Relaxed structures: Pnma Sn2S3(001) on P3221 SiO2(01-11)

2 cells of Sn2S3(001) on 2 of SiO2(01-11), with [010] along [1-213]; the film is strained by +3.2% and −3.9% in the plane and +0.7% along its normal. The learned potential PET-MAD placed the film on the substrate, for up to three pairs of terminations. DFT then relaxed up to 6 Å on each side of the interface, with the rest of the substrate held and the rest of the film rigid, and the same atoms of each slab alone.

The interface (72 O, 48 S, 36 Si and 32 Sn atoms), relaxed in r2SCAN+rVV10:
188
Lattice="-2.437 6.8404 0 -9.748 0 0 0 0 61.44" pbc="T T F"
O -11.077 5.478 6.769
O -6.203 5.478 6.769
O -7.939 3.472 7.568
O -3.066 3.472 7.568
Si -7.017 4.816 7.883
Si -2.143 4.816 7.883
O -9.861 1.616 8.033
O -4.987 1.616 8.033
Si -8.438 2.265 8.453
Si -3.564 2.265 8.453
O -7.445 0.99 8.582
O -2.571 0.99 8.582
Si -5.941 0.562 8.739
Si -1.067 0.562 8.739
O -8.102 5.864 8.672
O -3.228 5.864 8.672
O -11.042 4.306 9.241
O -6.168 4.306 9.241
O -8.648 2.708 10.014
O -3.774 2.708 10.014
O -5.596 0.84 10.684
O -0.722 0.84 10.684
Si -11.028 4.703 10.772
Si -6.154 4.703 10.772
O -10.036 5.973 11.056
O -5.162 5.973 11.056
Si -9.575 2.236 11.206
Si -4.701 2.236 11.206
O -7.569 5.136 11.407
O -2.695 5.136 11.407
O -10.605 3.386 11.635
O -5.731 3.386 11.635
Si -8.588 6.329 11.626
Si -3.714 6.329 11.626
O -8.641 1.922 12.462
O -3.767 1.922 12.462
O -8.641 6.646 13.202
O -3.767 6.646 13.202
Si -8.616 2.183 14.057
Si -3.742 2.183 14.057
O -10.51 5.115 14.206
O -5.636 5.115 14.206
O -7.656 3.445 14.378
O -2.782 3.445 14.378
Si -9.575 6.402 14.493
Si -4.701 6.402 14.493
O -10.093 2.519 14.608
O -5.219 2.519 14.608
O -8.073 0.849 14.78
O -3.199 0.849 14.78
Si -11.053 3.78 14.928
Si -6.179 3.78 14.928
O -8.641 6.158 15.783
O -3.767 6.158 15.783
O -11.078 4.042 16.524
O -6.204 4.042 16.524
Si -8.616 6.419 17.379
Si -3.742 6.419 17.379
O -8.073 2.51 17.527
O -3.199 2.51 17.527
O -5.219 0.84 17.699
O -0.345 0.84 17.699
Si -7.138 3.797 17.814
Si -2.264 3.797 17.814
O -10.093 6.755 17.929
O -5.219 6.755 17.929
O -8.073 5.085 18.102
O -3.199 5.085 18.102
Si -8.616 1.176 18.25
Si -3.742 1.176 18.25
O -6.204 3.553 19.105
O -1.33 3.553 19.105
O -8.641 1.437 19.845
O -3.767 1.437 19.845
Si -11.038 3.834 20.707
Si -6.161 3.846 20.689
O -8.056 6.776 20.856
O -10.077 5.098 21.022
O -5.198 5.112 20.967
O -3.16 6.756 21.02
Si -9.53 1.218 21.164
Si -4.692 1.226 21.168
O -7.651 4.165 21.195
O -2.767 4.159 21.267
O -10.487 2.498 21.421
O -5.613 2.527 21.425
Si -8.588 5.427 21.563
Si -3.755 5.39 21.646
O -8.441 1.066 22.339
O -3.852 1.022 22.535
O -3.913 5.505 23.234
O -8.524 5.632 23.159
Si -8.554 1.108 23.945
Si -3.772 1.232 24.146
O -10.372 4.018 24.06
O -10.12 1.352 24.288
O -2.743 2.465 24.449
Si -9.472 5.332 24.436
O -7.705 2.354 24.526
O -5.818 4.157 24.46
O -10.509 6.559 24.542
Si -4.752 5.386 24.621
Si -1.175 2.674 24.738
O -5.187 1.63 24.843
O -5.641 6.736 24.82
Si -6.287 2.791 25.161
O -8.595 5.168 25.754
O -3.77 5.159 25.84
S -10.569 2.919 26.83
S -6.546 2.981 27.317
S -11.311 6.538 27.351
Sn -3.053 4.338 27.565
Sn -8.523 4.432 27.601
Sn -1.267 0.697 28.378
S -7.704 6.621 28.53
Sn -10.078 6.728 29.52
S -10.044 4.306 29.677
S -9.435 1.296 30.327
S -3.282 1.931 30.286
S -4.418 5.291 30.262
Sn -6.565 6.424 31.041
Sn -5.315 3.058 31.242
S -7.432 4.152 31.646
S -6.292 0.719 31.73
Sn -1.937 2.358 32.717
Sn -3.156 5.779 32.717
S -2.983 0.036 33.346
S -4.201 3.456 33.346
S -8.459 1.725 34.387
S -9.678 5.145 34.387
Sn -6.197 0.631 35.015
Sn -7.415 4.051 35.015
S -1.899 2.413 35.902
S -3.117 5.834 35.902
Sn -9.485 1.31 36.665
Sn -10.704 4.731 36.665
S -5.192 3.045 37.374
S -6.41 6.465 37.374
S -7.391 0.164 37.465
S -8.61 3.584 37.465
Sn -3.095 1.902 38.171
Sn -4.314 5.323 38.171
S -0.937 0.799 38.935
S -2.155 4.219 38.935
Sn -6.389 2.59 39.824
Sn -7.607 6.01 39.824
S -4.126 1.491 40.45
S -5.344 4.912 40.45
S -9.623 3.217 41.481
S -10.841 6.637 41.481
Sn -0.916 0.895 42.11
Sn -2.135 4.315 42.11
S -6.43 2.527 43.005
S -7.649 5.948 43.005
Sn -7.374 0.211 43.761
Sn -8.592 3.632 43.761
S -3.13 1.899 44.471
S -4.349 5.319 44.471
S -9.469 1.358 44.561
S -10.687 4.778 44.561
Sn -5.225 3.046 45.269
Sn -6.443 6.466 45.269
S -6.169 0.729 46.026
S -7.387 4.149 46.026
Sn -1.937 2.358 46.921
Sn -3.156 5.779 46.921
S -2.983 0.036 47.551
S -4.201 3.456 47.551
S -8.459 1.725 48.592
S -9.678 5.145 48.592
Sn -6.197 0.631 49.219
Sn -7.415 4.051 49.219
S -1.9 2.452 50.127
S -3.119 5.872 50.127
Sn -9.482 1.333 50.882
Sn -10.701 4.753 50.882
S -7.364 0.193 51.633
S -8.583 3.613 51.633
S -5.129 3.133 51.656
S -6.348 6.553 51.656
Sn -2.991 2.007 52.451
Sn -4.21 5.427 52.451
S -0.834 0.878 53.177
S -2.052 4.298 53.177
Sn -6.313 2.705 53.971
Sn -7.532 6.125 53.971
S -4.09 1.57 54.696
S -5.309 4.99 54.696

The strained slab of Pnma Sn2S3(001) alone (48 S and 32 Sn atoms), relaxed in r2SCAN+rVV10:
80
Lattice="-2.437 6.8404 0 -9.748 0 0 0 0 40.96" pbc="T T F"
S -9.562 3.309 6.74
S -10.781 6.73 6.741
Sn -0.816 1.027 7.465
Sn -2.034 4.447 7.465
S -6.316 2.606 8.268
S -7.534 6.025 8.268
Sn -7.258 0.318 8.988
Sn -8.477 3.738 8.987
S -9.39 1.451 9.791
S -3.103 1.917 9.793
S -10.609 4.871 9.791
S -4.321 5.337 9.793
Sn -5.216 3.06 10.565
Sn -6.435 6.481 10.565
S -6.169 0.759 11.316
S -7.388 4.179 11.316
Sn -1.941 2.361 12.225
Sn -3.16 5.781 12.225
S -2.987 0.038 12.855
S -4.205 3.459 12.855
S -8.463 1.727 13.895
S -9.682 5.148 13.895
Sn -6.201 0.633 14.523
Sn -7.42 4.053 14.523
S -1.903 2.416 15.41
S -3.121 5.836 15.41
Sn -9.489 1.313 16.173
Sn -10.708 4.733 16.173
S -5.196 3.047 16.882
S -6.414 6.468 16.882
S -7.395 0.166 16.973
S -8.614 3.587 16.973
Sn -3.099 1.905 17.678
Sn -4.318 5.325 17.678
S -0.941 0.802 18.442
S -2.16 4.222 18.442
Sn -6.393 2.593 19.332
Sn -7.612 6.013 19.332
S -4.13 1.494 19.958
S -5.348 4.914 19.958
S -9.627 3.22 20.989
S -10.845 6.64 20.989
Sn -0.92 0.897 21.617
Sn -2.139 4.317 21.617
S -6.434 2.53 22.513
S -7.653 5.95 22.513
Sn -7.378 0.214 23.268
Sn -8.597 3.634 23.268
S -3.135 1.902 23.978
S -4.353 5.322 23.978
S -9.473 1.36 24.069
S -10.692 4.78 24.069
Sn -5.229 3.049 24.777
Sn -6.447 6.469 24.777
S -6.173 0.731 25.534
S -7.392 4.152 25.534
Sn -1.941 2.361 26.429
Sn -3.16 5.781 26.429
S -2.987 0.038 27.059
S -4.205 3.459 27.059
S -8.463 1.727 28.099
S -9.682 5.148 28.099
Sn -6.201 0.633 28.727
Sn -7.42 4.053 28.727
S -1.905 2.454 29.635
S -3.123 5.875 29.635
Sn -9.487 1.335 30.39
Sn -10.705 4.755 30.39
S -7.369 0.196 31.141
S -8.587 3.616 31.141
S -5.134 3.135 31.164
S -6.352 6.556 31.164
Sn -2.995 2.01 31.959
Sn -4.214 5.43 31.959
S -0.838 0.881 32.685
S -2.057 4.301 32.685
Sn -6.318 2.707 33.478
Sn -7.536 6.128 33.478
S -4.095 1.573 34.204
S -5.313 4.993 34.204
